Relaxed structures: Fe(110) on ZnWO4(010) (wolframite structure)

The metal film is strained to fit the substrate, and the learned potential PET-MAD placed it. DFT then relaxed the substrate's upper half and the film's two nearest planes, with the rest of the film rigid.

The interface (48 Fe, 48 O, 12 W and 12 Zn atoms), relaxed in r2SCAN+rVV10:
120
Lattice="-4.9013 0 0 0.1142 -13.9706 0 0 0 28.6085" pbc="T T F"
O -2.002 -12.769 5.503
O -0.241 -10.504 5.5
O -2.04 -8.113 5.503
O -0.279 -5.847 5.5
O -2.078 -3.456 5.503
O -0.317 -1.19 5.5
Zn -3.553 -13.964 6.032
Zn -3.591 -9.308 6.032
Zn -3.629 -4.651 6.032
W -1.123 -11.633 6.558
W -1.161 -6.977 6.558
W -1.199 -2.32 6.558
O -4.516 -12.67 7.081
O -2.633 -10.606 7.081
O -4.554 -8.013 7.081
O -2.671 -5.949 7.081
O -4.592 -3.357 7.081
O -2.709 -1.292 7.081
O -2.045 -12.655 8.256
O -0.21 -10.627 8.253
O -2.083 -7.998 8.256
O -0.248 -5.97 8.253
O -2.121 -3.341 8.256
O -0.286 -1.313 8.253
W -3.578 -11.645 8.725
W -3.616 -6.988 8.725
W -3.654 -2.331 8.725
Zn -1.148 -9.316 9.477
Zn -1.187 -4.659 9.477
Zn -1.225 -0.002 9.477
O -4.322 -12.837 9.826
O -2.84 -10.447 9.826
O -4.36 -8.18 9.826
O -2.878 -5.79 9.826
O -4.398 -3.523 9.826
O -2.916 -1.134 9.826
O -1.91 -8.197 11.203
O -0.419 -5.8 11.194
O -1.952 -3.516 11.191
O -0.463 -1.118 11.2
O -1.889 -12.812 11.257
O -0.376 -10.47 11.257
Zn -3.579 -13.94 11.532
Zn -3.582 -9.347 11.532
Zn -3.636 -4.658 11.49
W -1.167 -6.989 12.305
W -1.203 -2.328 12.301
W -1.134 -11.64 12.381
O -4.525 -8.03 12.739
O -2.718 -5.972 12.719
O -4.553 -3.344 12.716
O -2.746 -1.284 12.734
O -4.502 -12.675 12.842
O -2.664 -10.606 12.849
O -2.038 -8.035 13.949
O -0.33 -1.28 13.944
O -2.032 -12.678 14.036
O -0.23 -10.6 14.037
O -0.319 -5.988 13.959
O -2.051 -3.329 13.952
W -3.618 -6.999 14.293
W -3.651 -2.313 14.29
W -3.587 -11.647 14.432
Zn -1.244 -0.066 15.246
Zn -1.123 -9.244 15.259
Zn -1.185 -4.653 15.275
O -2.964 -5.799 15.459
O -4.31 -3.507 15.459
O -4.215 -8.105 15.595
O -3.038 -1.212 15.584
O -4.346 -12.712 15.734
O -2.846 -10.619 15.775
Fe -0.029 -8.149 17.434
Fe -3.17 -5.743 17.41
Fe -4.177 -3.508 17.413
Fe -2.382 -1.081 17.432
Fe -3.101 -12.769 17.469
Fe -0.664 -12.765 17.463
Fe -4.12 -10.439 17.479
Fe -1.645 -10.443 17.476
Fe -2.417 -8.093 17.542
Fe 0.009 -1.151 17.57
Fe -0.778 -5.796 17.66
Fe -1.662 -3.454 17.65
Fe -3.976 -13.926 19.521
Fe -1.531 -13.922 19.51
Fe -2.385 -11.607 19.515
Fe 0.065 -11.602 19.514
Fe -3.24 -9.281 19.517
Fe -0.786 -9.286 19.511
Fe -1.618 -6.965 19.55
Fe -4.063 -6.948 19.495
Fe -3.274 -2.29 19.491
Fe -0.821 -2.279 19.548
Fe -2.453 -4.63 19.554
Fe 0.016 -4.61 19.557
Fe -3.195 -12.768 21.552
Fe -0.744 -12.768 21.552
Fe -4.031 -10.44 21.552
Fe -1.58 -10.44 21.552
Fe -2.416 -8.111 21.552
Fe 0.035 -8.111 21.552
Fe -3.252 -5.783 21.552
Fe -0.801 -5.783 21.552
Fe -4.088 -3.454 21.552
Fe -1.637 -3.454 21.552
Fe -2.473 -1.126 21.552
Fe -0.022 -1.126 21.552
Fe -4.002 -13.932 23.57
Fe -1.551 -13.932 23.57
Fe -2.387 -11.604 23.57
Fe 0.063 -11.604 23.57
Fe -3.223 -9.275 23.57
Fe -0.773 -9.275 23.57
Fe -4.059 -6.947 23.57
Fe -1.608 -6.947 23.57
Fe -2.444 -4.619 23.57
Fe 0.006 -4.619 23.57
Fe -3.28 -2.29 23.57
Fe -0.83 -2.29 23.57

The substrate's slab alone (48 O, 12 W and 12 Zn atoms), relaxed in r2SCAN+rVV10:
72
Lattice="-4.9013 0 0 0.1142 -13.9706 0 0 0 28.6085" pbc="T T F"
O -2.002 -12.769 5.503
O -0.241 -10.504 5.5
O -2.04 -8.113 5.503
O -0.279 -5.847 5.5
O -2.078 -3.456 5.503
O -0.317 -1.19 5.5
Zn -3.553 -13.964 6.032
Zn -3.591 -9.308 6.032
Zn -3.629 -4.651 6.032
W -1.123 -11.633 6.558
W -1.161 -6.977 6.558
W -1.199 -2.32 6.558
O -4.516 -12.67 7.081
O -2.633 -10.606 7.081
O -4.554 -8.013 7.081
O -2.671 -5.949 7.081
O -4.592 -3.357 7.081
O -2.709 -1.292 7.081
O -2.045 -12.655 8.256
O -0.21 -10.627 8.253
O -2.083 -7.998 8.256
O -0.248 -5.97 8.253
O -2.121 -3.341 8.256
O -0.286 -1.313 8.253
W -3.578 -11.645 8.725
W -3.616 -6.988 8.725
W -3.654 -2.331 8.725
Zn -1.148 -9.316 9.477
Zn -1.187 -4.659 9.477
Zn -1.225 -0.002 9.477
O -4.322 -12.837 9.826
O -2.84 -10.447 9.826
O -4.36 -8.18 9.826
O -2.878 -5.79 9.826
O -4.398 -3.523 9.826
O -2.916 -1.134 9.826
O -1.871 -12.837 11.219
O -0.389 -10.447 11.219
O -1.909 -8.18 11.219
O -0.427 -5.79 11.219
O -1.947 -3.523 11.219
O -0.465 -1.134 11.219
Zn -3.599 -9.314 11.568
Zn -3.637 -4.657 11.568
Zn -3.675 -0.001 11.568
W -1.13 -11.642 12.32
W -1.168 -6.985 12.32
W -1.206 -2.328 12.32
O -4.498 -12.658 12.79
O -2.663 -10.629 12.789
O -4.536 -8.001 12.79
O -2.701 -5.973 12.789
O -4.574 -3.344 12.79
O -2.739 -1.316 12.789
O -2.073 -12.677 13.963
O -0.19 -10.613 13.963
O -2.111 -8.02 13.963
O -0.228 -5.957 13.963
O -2.149 -3.364 13.963
O -0.266 -1.3 13.963
W -3.583 -11.647 14.486
W -3.621 -6.99 14.486
W -3.659 -2.333 14.486
Zn -1.151 -9.318 15.011
Zn -1.19 -4.661 15.011
Zn -1.228 -0.004 15.011
O -4.463 -12.779 15.541
O -2.702 -10.513 15.54
O -4.501 -8.122 15.541
O -2.74 -5.856 15.54
O -4.539 -3.465 15.541
O -2.778 -1.2 15.54

The strained film alone (48 Fe atoms), relaxed in r2SCAN+rVV10:
48
Lattice="-4.9013 0 0 0.1142 -13.9706 0 0 0 28.6085" pbc="T T F"
Fe -3.197 -12.527 17.799
Fe -0.746 -12.527 17.799
Fe -4.033 -10.199 17.799
Fe -1.582 -10.199 17.799
Fe -2.418 -7.87 17.799
Fe 0.033 -7.87 17.799
Fe -3.254 -5.542 17.799
Fe -0.803 -5.542 17.799
Fe -4.09 -3.213 17.799
Fe -1.639 -3.213 17.799
Fe -2.475 -0.885 17.799
Fe -0.025 -0.885 17.799
Fe -4.004 -13.691 19.809
Fe -1.553 -13.691 19.809
Fe -2.389 -11.363 19.809
Fe 0.062 -11.363 19.809
Fe -3.225 -9.034 19.809
Fe -0.774 -9.034 19.809
Fe -4.061 -6.706 19.809
Fe -1.61 -6.706 19.809
Fe -2.446 -4.377 19.809
Fe 0.005 -4.377 19.809
Fe -3.282 -2.049 19.809
Fe -0.831 -2.049 19.809
Fe -3.184 -12.534 21.838
Fe -0.734 -12.534 21.838
Fe -4.02 -10.206 21.838
Fe -1.57 -10.206 21.838
Fe -2.406 -7.877 21.838
Fe 0.045 -7.877 21.838
Fe -3.242 -5.549 21.838
Fe -0.791 -5.549 21.838
Fe -4.077 -3.221 21.838
Fe -1.627 -3.221 21.838
Fe -2.463 -0.892 21.838
Fe -0.012 -0.892 21.838
Fe -3.992 -13.698 23.856
Fe -1.541 -13.698 23.856
Fe -2.377 -11.37 23.856
Fe 0.073 -11.37 23.856
Fe -3.213 -9.042 23.856
Fe -0.762 -9.042 23.856
Fe -4.049 -6.713 23.856
Fe -1.598 -6.713 23.856
Fe -2.434 -4.385 23.856
Fe 0.016 -4.385 23.856
Fe -3.27 -2.056 23.856
Fe -0.819 -2.056 23.856
